Relaxed surfaces of YRh2As (Pnma)

Miller indices refer to the conventional cell with roughly a = 7.3 Å, b = 6.8 Å, c = 5.5 Å. A slab's termination, or an adsorbate's site, needn't be the most stable one. Unless it was free, the lattice is the bulk crystal's, which may come from another functional.

A (101) slab with O added as an adsorbate (As8ORh16Y8), relaxed in RPBE with the first 17 atoms held:
33
Lattice="7.0511 0 0 0 9.2004 0 0 0 23.1702" pbc="T T F"
Y 5.288 7.733 6.517
Y 1.763 3.029 6.901
Rh 3.915 0.915 7.082
Rh 6.662 0.915 7.082
As 1.763 5.937 7.061
As 5.288 2.854 7.742
Rh 3.849 4.893 7.952
Rh 6.727 4.893 7.952
As 1.763 0.418 8.122
Rh 0.328 7.598 8.344
Rh 3.198 7.598 8.344
As 5.288 6.581 9.222
Rh 0.353 2.389 9.385
Rh 3.172 2.389 9.385
Y 5.288 0.4 9.66
Y 1.763 5.17 9.981
Y 5.288 4.031 10.689
Y 1.762 8.857 11.012
Rh 3.875 6.886 11.33
Rh 6.697 6.888 11.332
As 1.763 2.636 11.434
Rh 3.869 1.629 12.275
Rh 6.709 1.63 12.277
As 5.29 8.807 12.606
Rh 0.325 4.325 12.73
Rh 3.199 4.324 12.73
As 1.762 6.37 12.761
As 5.288 3.262 13.625
Rh 0.407 8.264 13.645
Rh 3.122 8.261 13.644
Y 5.289 6.197 13.807
Y 1.765 1.767 14.228
O 1.765 9.075 15.056
